Relaxed structures from a DFT study of the Σ51 (117)[1-10] symmetric tilt grain boundary in fcc Ag

They can include metastable forms and reference structures, such as a clean host or a free molecule. Learned potentials proposed many of the starting structures, and made any amorphous part.

One form of the boundary (Ag42), relaxed in r2SCAN:
{"group": "Cmc2_1", "cell": {"a": 2.903, "b": 20.729, "c": 24.738}, "sites": [["Ag", "4a", 0, 0.0013, 0.8052], ["Ag", "4a", 0, 0.0314, 0.15], ["Ag", "4a", 0, 0.0666, 0.4619], ["Ag", "4a", 0, 0.0703, 0.9936], ["Ag", "4a", 0, 0.1077, 0.628], ["Ag", "4a", 0, 0.1778, 0.1732], ["Ag", "4a", 0, 0.1916, 0.283], ["Ag", "4a", 0, 0.1986, 0.7243], ["Ag", "4a", 0, 0.1999, 0.4383], ["Ag", "4a", 0, 0.2122, 0.0146], ["Ag", "4a", 0, 0.2351, 0.8546], ["Ag", "4a", 0, 0.2378, 0.6067], ["Ag", "4a", 0, 0.3422, 0.4269], ["Ag", "4a", 0, 0.3469, 0.033], ["Ag", "4a", 0, 0.3735, 0.3139], ["Ag", "4a", 0, 0.3775, 0.5837], ["Ag", "4a", 0, 0.39, 0.8619], ["Ag", "4a", 0, 0.4147, 0.7389], ["Ag", "4a", 0, 0.4388, 0.2171], ["Ag", "4a", 0, 0.4738, 0.3998], ["Ag", "4a", 0, 0.481, 0.0584]]}

One form of the boundary (Ag48), relaxed in r2SCAN:
{"group": "Cmcm", "cell": {"a": 2.903, "b": 20.729, "c": 28.102}, "sites": [["Ag", "4a", 0, 0, 0], ["Ag", "4c", 0, 0.0038, 0.25], ["Ag", "4c", 0, 0.2052, 0.75], ["Ag", "4c", 0, 0.3619, 0.75], ["Ag", "8f", 0, 0.0338, 0.6395], ["Ag", "8f", 0, 0.0933, 0.1674], ["Ag", "8f", 0, 0.1384, 0.0189], ["Ag", "8f", 0, 0.1772, 0.6262], ["Ag", "8f", 0, 0.2266, 0.1827], ["Ag", "8f", 0, 0.2739, 0.0424], ["Ag", "8f", 0, 0.3158, 0.6019], ["Ag", "8f", 0, 0.391, 0.2011], ["Ag", "8f", 0, 0.4105, 0.0619], ["Ag", "8f", 0, 0.4484, 0.5805]]}

One form of the boundary (Ag42), relaxed in r2SCAN:
{"group": "Cmc2_1", "cell": {"a": 2.903, "b": 20.729, "c": 24.592}, "sites": [["Ag", "4a", 0, 0.0198, 0.9698], ["Ag", "4a", 0, 0.0268, 0.631], ["Ag", "4a", 0, 0.0546, 0.8015], ["Ag", "4a", 0, 0.0881, 0.2953], ["Ag", "4a", 0, 0.1166, 0.1608], ["Ag", "4a", 0, 0.1208, 0.4459], ["Ag", "4a", 0, 0.1518, 0.9918], ["Ag", "4a", 0, 0.1572, 0.6067], ["Ag", "4a", 0, 0.1924, 0.8108], ["Ag", "4a", 0, 0.2579, 0.1722], ["Ag", "4a", 0, 0.2639, 0.4209], ["Ag", "4a", 0, 0.2897, 0.0139], ["Ag", "4a", 0, 0.2986, 0.5843], ["Ag", "4a", 0, 0.3111, 0.7465], ["Ag", "4a", 0, 0.3224, 0.8582], ["Ag", "4a", 0, 0.3808, 0.2139], ["Ag", "4a", 0, 0.3928, 0.3929], ["Ag", "4a", 0, 0.4295, 0.0369], ["Ag", "4a", 0, 0.4342, 0.5658], ["Ag", "4a", 0, 0.4709, 0.8794], ["Ag", "4a", 0, 0.482, 0.7196]]}

The cleaved cell (Ag42), relaxed in r2SCAN:
42
Lattice="2.9027 0 0 1.4514 10.3647 0 0 0 37.7378" pbc="T T F"
Ag 2.176 3.865 7.137
Ag 2.176 6.864 7.538
Ag 0.725 1.262 7.604
Ag 3.627 9.161 8.333
Ag 3.627 5.217 9.254
Ag 2.176 2.671 9.617
Ag 0.725 0.205 10.326
Ag 2.176 7.542 10.557
Ag 2.176 4.67 11.603
Ag 2.176 1.834 12.226
Ag 3.627 9.337 12.493
Ag 3.627 6.593 13.071
Ag 0.725 3.683 13.862
Ag 0.725 0.769 14.406
Ag 2.176 8.352 14.839
Ag 2.176 5.566 15.427
Ag 2.176 2.635 16.097
Ag 3.627 10.1 16.671
Ag 3.627 7.399 17.175
Ag 0.725 4.536 17.711
Ag 0.725 1.494 18.306
Ag 2.176 6.448 19.381
Ag 3.627 9.302 19.545
Ag 2.176 3.426 19.91
Ag 0.725 1.231 21.019
Ag 3.627 5.211 21.563
Ag 2.176 7.815 21.773
Ag 3.627 10.077 22.785
Ag 2.176 2.909 22.966
Ag 2.176 5.728 23.892
Ag 2.176 8.467 24.547
Ag 0.725 1.056 24.862
Ag 0.725 3.806 25.442
Ag 3.627 6.656 26.186
Ag 3.627 9.596 26.722
Ag 2.176 1.999 27.23
Ag 2.176 4.81 27.797
Ag 2.176 7.725 28.397
Ag 0.725 0.241 29.059
Ag 0.725 3.04 29.501
Ag 3.627 5.853 30.033
Ag 3.627 8.671 30.601

The cleaved cell (Ag42), relaxed in r2SCAN:
42
Lattice="2.9027 0 0 1.4514 10.3647 0 0 0 37.7378" pbc="T T F"
Ag 3.627 5.295 6.921
Ag 2.176 2.738 7.104
Ag 0.725 0.249 7.891
Ag 2.176 7.482 8.334
Ag 2.176 4.665 9.207
Ag 2.176 1.855 9.753
Ag 3.627 9.346 10.045
Ag 3.627 6.567 10.756
Ag 0.725 3.679 11.442
Ag 0.725 0.787 11.964
Ag 2.176 8.381 12.436
Ag 2.176 5.554 13.07
Ag 2.176 2.632 13.68
Ag 3.627 10.109 14.254
Ag 3.627 7.404 14.763
Ag 0.725 4.515 15.314
Ag 0.725 1.504 15.883
Ag 2.176 6.431 16.964
Ag 3.627 9.295 17.147
Ag 2.176 3.404 17.526
Ag 0.725 1.196 18.598
Ag 3.627 5.206 19.151
Ag 2.176 7.799 19.337
Ag 3.627 10.044 20.364
Ag 2.176 2.895 20.547
Ag 2.176 5.704 21.493
Ag 2.176 8.427 22.132
Ag 0.725 1.023 22.442
Ag 0.725 3.791 23.031
Ag 3.627 6.628 23.797
Ag 3.627 9.545 24.284
Ag 2.176 2.006 24.764
Ag 2.176 4.81 25.438
Ag 2.176 7.653 26.047
Ag 0.725 0.217 26.521
Ag 0.725 2.956 27.092
Ag 3.627 5.788 27.824
Ag 3.627 8.836 28.192
Ag 0.725 1.115 29.291
Ag 2.176 3.774 29.368
Ag 2.176 7.053 29.941
Ag 3.627 9.461 30.817
